Relaxed surfaces of Y6RhTe5 (C2/m)

Miller indices refer to the conventional cell with roughly a = 7.4 Å, b = 12.8 Å, c = 7.4 Å, beta = 109.5°. A slab's termination, or an adsorbate's site, needn't be the most stable one. Unless it was free, the lattice is the bulk crystal's, which may come from another functional.

A (10-1) slab (3 Rh, 15 Te and 18 Y atoms), relaxed in RPBE:
36
Lattice="8.796 0 0 0 13.2464 0 0 0 22.2066" pbc="T T F"
Te 8.766 2.158 7.76
Te 8.766 11.089 7.76
Te 4.398 2.334 7.853
Te 4.38 6.623 7.883
Te 4.398 10.912 7.853
Y 1.903 4.646 8.106
Y 6.847 4.651 8.114
Y 1.903 8.601 8.106
Y 6.847 8.595 8.114
Y 6.504 0 8.184
Rh 8.764 6.623 8.165
Y 2.246 0 8.521
Y 8.744 6.623 10.886
Rh 2.217 0 11.103
Te 6.615 0 11.103
Y 0.22 1.988 11.102
Y 4.213 1.988 11.105
Te 6.615 4.212 11.103
Te 2.217 4.434 11.103
Te 2.217 8.812 11.103
Te 6.615 9.035 11.103
Y 0.22 11.258 11.102
Y 4.213 11.258 11.105
Y 4.485 6.623 11.321
Y 2.188 0 13.686
Y 6.726 0 14.023
Rh 4.466 6.623 14.041
Y 2.531 4.646 14.101
Y 6.382 4.651 14.093
Y 2.531 8.601 14.101
Y 6.382 8.595 14.093
Te 0.054 6.623 14.324
Te 4.464 2.158 14.447
Te 0.036 2.334 14.353
Te 0.036 10.912 14.353
Te 4.464 11.089 14.447

A (10-1) slab with H added as an adsorbate (1 H, 3 Rh, 15 Te and 18 Y atoms), relaxed in RPBE with the first 23 atoms held:
37
Lattice="8.796 0 0 0 13.2464 0 0 0 22.2066" pbc="T T F"
Te 8.766 2.158 6.51
Te 8.766 11.089 6.51
Te 4.398 2.334 6.603
Te 4.38 6.623 6.633
Te 4.398 10.912 6.603
Y 6.504 0 6.934
Y 1.903 4.646 6.856
Y 6.847 4.651 6.864
Rh 8.764 6.623 6.915
Y 1.903 8.601 6.856
Y 6.847 8.595 6.864
Y 2.246 0 7.271
Y 8.744 6.623 9.636
Rh 2.217 0 9.853
Te 6.615 0 9.853
Y 0.22 1.988 9.852
Y 4.213 1.988 9.855
Te 6.615 4.212 9.853
Te 2.217 4.434 9.853
Te 2.217 8.812 9.853
Te 6.615 9.035 9.853
Y 0.22 11.258 9.852
Y 4.213 11.258 9.855
Y 4.487 6.62 10.067
Y 2.185 0.012 12.432
Y 6.746 0.026 12.769
Y 2.573 4.687 12.846
Y 6.369 4.677 12.84
Rh 4.463 6.638 12.843
Y 6.378 8.628 12.857
Y 2.522 8.655 12.864
Te 0.044 2.338 13.098
Te 0.057 6.651 13.082
Te 0.036 10.925 13.114
Te 4.468 2.165 13.185
Te 4.474 11.147 13.171
H 4.438 7.944 14.025

A (10-1) slab with CH3 added as an adsorbate (1 C, 3 H, 3 Rh, 15 Te and 18 Y atoms), relaxed in RPBE with the first 23 atoms held:
40
Lattice="8.796 0 0 0 13.2464 0 0 0 22.2066" pbc="T T F"
Te 8.766 2.158 6.51
Te 8.766 11.089 6.51
Te 4.398 2.334 6.603
Te 4.38 6.623 6.633
Te 4.398 10.912 6.603
Y 6.504 0 6.934
Y 1.903 4.646 6.856
Y 6.847 4.651 6.864
Rh 8.764 6.623 6.915
Y 1.903 8.601 6.856
Y 6.847 8.595 6.864
Y 2.246 0 7.271
Y 8.744 6.623 9.636
Rh 2.217 0 9.853
Te 6.615 0 9.853
Y 0.22 1.988 9.852
Y 4.213 1.988 9.855
Te 6.615 4.212 9.853
Te 2.217 4.434 9.853
Te 2.217 8.812 9.853
Te 6.615 9.035 9.853
Y 0.22 11.258 9.852
Y 4.213 11.258 9.855
Y 4.481 6.627 10.1
Y 2.182 0.018 12.431
Y 6.763 0.038 12.765
Y 2.579 4.686 12.827
Y 6.391 4.666 12.825
Rh 4.467 6.645 12.933
Y 2.537 8.645 12.883
Y 6.36 8.601 12.876
Te 0.054 2.349 13.105
Te 0.062 6.65 13.098
Te 0.037 10.923 13.115
Te 4.48 11.159 13.131
Te 4.473 2.166 13.186
C 4.425 7.913 14.833
H 5.288 8.537 15.171
H 3.57 8.56 15.15
H 4.407 7.066 15.533

A (10-1) slab with CH3 added as an adsorbate (1 C, 3 H, 3 Rh, 15 Te and 18 Y atoms), relaxed in RPBE with the first 23 atoms held:
40
Lattice="8.796 0 0 0 13.2464 0 0 0 22.2066" pbc="T T F"
Te 8.766 2.158 6.51
Te 8.766 11.089 6.51
Te 4.398 2.334 6.603
Te 4.38 6.623 6.633
Te 4.398 10.912 6.603
Y 6.504 0 6.934
Y 1.903 4.646 6.856
Y 6.847 4.651 6.864
Rh 8.764 6.623 6.915
Y 1.903 8.601 6.856
Y 6.847 8.595 6.864
Y 2.246 0 7.271
Y 8.744 6.623 9.636
Rh 2.217 0 9.853
Te 6.615 0 9.853
Y 0.22 1.988 9.852
Y 4.213 1.988 9.855
Te 6.615 4.212 9.853
Te 2.217 4.434 9.853
Te 2.217 8.812 9.853
Te 6.615 9.035 9.853
Y 0.22 11.258 9.852
Y 4.213 11.258 9.855
Y 4.47 6.623 10.092
Y 2.183 0 12.438
Y 6.705 0.001 12.774
Y 6.352 4.674 12.814
Y 6.355 8.574 12.814
Y 2.493 4.664 12.879
Rh 4.435 6.624 12.926
Y 2.495 8.583 12.879
Te 8.789 6.624 12.975
Te 0.024 2.331 13.1
Te 0.023 10.916 13.102
Te 4.443 2.176 13.215
Te 4.444 11.071 13.216
C 3.152 6.623 14.811
H 2.509 5.764 15.129
H 2.508 7.48 15.131
H 3.983 6.623 15.531

A (10-1) slab with CH3 added as an adsorbate (1 C, 3 H, 3 Rh, 15 Te and 18 Y atoms), relaxed in RPBE with the first 23 atoms held:
40
Lattice="8.796 0 0 0 13.2464 0 0 0 22.2066" pbc="T T F"
Te 8.766 2.158 6.51
Te 8.766 11.089 6.51
Te 4.398 2.334 6.603
Te 4.38 6.623 6.633
Te 4.398 10.912 6.603
Y 6.504 0 6.934
Y 1.903 4.646 6.856
Y 6.847 4.651 6.864
Rh 8.764 6.623 6.915
Y 1.903 8.601 6.856
Y 6.847 8.595 6.864
Y 2.246 0 7.271
Y 8.744 6.623 9.636
Rh 2.217 0 9.853
Te 6.615 0 9.853
Y 0.22 1.988 9.852
Y 4.213 1.988 9.855
Te 6.615 4.212 9.853
Te 2.217 4.434 9.853
Te 2.217 8.812 9.853
Te 6.615 9.035 9.853
Y 0.22 11.258 9.852
Y 4.213 11.258 9.855
Y 4.485 6.623 10.038
Y 2.172 0 12.439
Y 6.374 4.667 12.836
Rh 4.452 6.623 12.768
Y 6.374 8.58 12.836
Y 2.503 4.681 12.855
Y 2.503 8.566 12.855
Te 0.072 2.381 13.047
Te 0.072 10.865 13.047
Te 4.424 2.197 13.13
Te 0.028 6.623 13.089
Te 4.424 11.05 13.13
Y 6.746 0 13.303
C 6.71 0 15.647
H 5.688 0 16.065
H 7.224 0.887 16.06
H 7.224 12.36 16.06
